Relaxed structures: F-43m ZnS(110) on Pnma GdGaO3(001)

2 cells of ZnS(110) on 1 of GdGaO3(001), with [001] along [100]; the film is strained by +2.9% and −0.2% in the plane and −1.2% along its normal. The learned potential PET-MAD placed the film on the substrate, for up to three pairs of terminations. DFT then relaxed up to 6 Å on each side of the interface, with the rest of the substrate held and the rest of the film rigid, and the same atoms of each slab alone.

The interface (14 Ga, 14 Gd, 42 O, 20 S and 20 Zn atoms), relaxed in r2SCAN+rVV10:
110
Lattice="5.5285 0 0 0 7.5784 0 0 0 50.4" pbc="T T F"
O 1.831 0.176 7.064
O 1.833 3.613 7.06
O 0.12 5.685 7.478
Gd 2.924 1.897 7.834
Gd 2.43 5.685 7.868
Ga 0.165 3.82 7.964
Ga 0.165 7.55 7.967
O 5.217 1.896 8.148
O 3.902 4.176 8.914
O 3.904 7.19 8.915
O 1.075 4.144 9.624
O 1.078 7.218 9.623
O 2.538 1.894 9.977
Gd 5.154 5.683 10.402
Ga 2.778 3.797 10.523
Ga 2.779 7.571 10.523
Gd 0.343 1.895 10.633
O 2.974 5.684 11.084
O 4.409 0.439 11.579
O 4.408 3.35 11.579
O 1.659 0.392 12.114
O 1.659 3.397 12.114
O 0.166 5.684 12.634
Gd 3.112 1.895 13.073
Ga 0 0 13.162
Ga 0 3.789 13.162
Gd 2.416 5.684 13.25
O 5.362 1.895 13.689
O 3.869 4.181 14.209
O 3.869 7.186 14.209
O 1.105 4.181 14.757
O 1.105 7.186 14.757
O 2.598 1.895 15.277
Gd 5.181 5.684 15.716
Ga 2.764 0 15.804
Ga 2.764 3.789 15.804
Gd 0.348 1.895 15.893
O 2.93 5.684 16.332
O 4.423 0.392 16.852
O 4.423 3.397 16.852
O 1.659 0.392 17.399
O 1.659 3.397 17.399
O 0.166 5.684 17.919
Ga 0 0 18.447
Gd 3.112 1.895 18.359
Ga 0 3.789 18.447
Gd 2.416 5.684 18.535
O 5.362 1.895 18.974
O 3.862 4.17 19.452
O 3.862 7.197 19.452
O 1.117 4.165 20.044
O 1.117 7.202 20.044
O 2.585 1.895 20.61
Gd 5.183 5.683 20.969
Ga 2.766 0.002 21.067
Ga 2.766 3.786 21.067
Gd 0.347 1.894 21.214
O 2.927 5.683 21.531
O 4.461 0.267 21.995
O 4.461 3.521 21.995
O 1.702 0.319 22.779
O 1.702 3.469 22.779
O 0.282 5.683 23.302
Ga 5.455 0.007 23.623
Ga 5.455 3.781 23.623
Gd 2.596 5.683 23.741
Gd 3.084 1.894 23.816
O 5.363 1.894 23.921
O 3.889 4.017 24.655
O 3.889 7.348 24.655
S 2.038 1.892 26.402
S 1.818 5.681 26.447
Zn 3.299 3.87 26.537
Zn 3.3 7.493 26.537
Zn 0.603 1.891 28.232
S 4.757 0.003 28.302
S 4.757 3.779 28.302
Zn 0.552 5.68 28.358
S 1.965 1.89 30.148
Zn 3.347 0.012 30.166
Zn 3.347 3.768 30.166
S 1.997 5.679 30.179
Zn 0.588 1.89 32.036
S 4.746 3.784 32.035
Zn 0.588 5.679 32.036
S 4.746 7.574 32.035
S 1.982 1.89 33.911
Zn 3.352 3.784 33.912
S 1.982 5.679 33.911
Zn 3.352 7.573 33.912
Zn 0.588 1.89 35.788
S 4.746 3.784 35.787
Zn 0.588 5.679 35.788
S 4.746 7.574 35.787
S 1.982 1.89 37.663
Zn 3.352 3.784 37.664
S 1.982 5.679 37.663
Zn 3.352 7.573 37.664
Zn 0.579 1.897 39.51
Zn 0.579 5.686 39.51
S 4.728 0.002 39.554
S 4.728 3.791 39.554
S 1.981 1.901 41.398
S 1.981 5.69 41.398
Zn 3.355 0.007 41.491
Zn 3.355 3.796 41.491
Zn 0.208 1.905 42.829
Zn 0.208 5.694 42.829
S 4.67 0.009 43.39
S 4.67 3.799 43.39

The strained slab of F-43m ZnS(110) alone (20 S and 20 Zn atoms), relaxed in r2SCAN+rVV10:
40
Lattice="5.5285 0 0 0 7.5784 0 0 0 30.24" pbc="T T F"
S 1.916 1.889 6.578
S 1.916 5.679 6.578
Zn 2.986 3.784 7.137
Zn 2.986 7.574 7.137
Zn 0.607 1.888 8.48
Zn 0.607 5.678 8.48
S 4.759 3.783 8.571
S 4.759 7.572 8.571
S 1.98 1.887 10.417
S 1.98 5.676 10.417
Zn 3.36 3.781 10.458
Zn 3.36 7.57 10.458
Zn 0.607 1.884 12.307
S 4.765 3.779 12.307
Zn 0.607 5.673 12.307
S 4.765 7.568 12.307
S 2.001 1.884 14.183
Zn 3.371 3.778 14.184
S 2.001 5.673 14.183
Zn 3.371 7.568 14.184
Zn 0.607 1.884 16.06
S 4.765 3.779 16.059
Zn 0.607 5.673 16.06
S 4.765 7.568 16.059
S 2.001 1.884 17.935
Zn 3.371 3.778 17.936
S 2.001 5.673 17.935
Zn 3.371 7.568 17.936
Zn 0.598 1.891 19.782
S 4.747 3.785 19.826
Zn 0.598 5.68 19.782
S 4.747 7.575 19.826
S 2 1.895 21.67
S 2 5.685 21.67
Zn 3.374 0.001 21.763
Zn 3.374 3.79 21.763
Zn 0.227 1.899 23.101
Zn 0.227 5.688 23.101
S 4.688 0.004 23.662
S 4.688 3.793 23.662
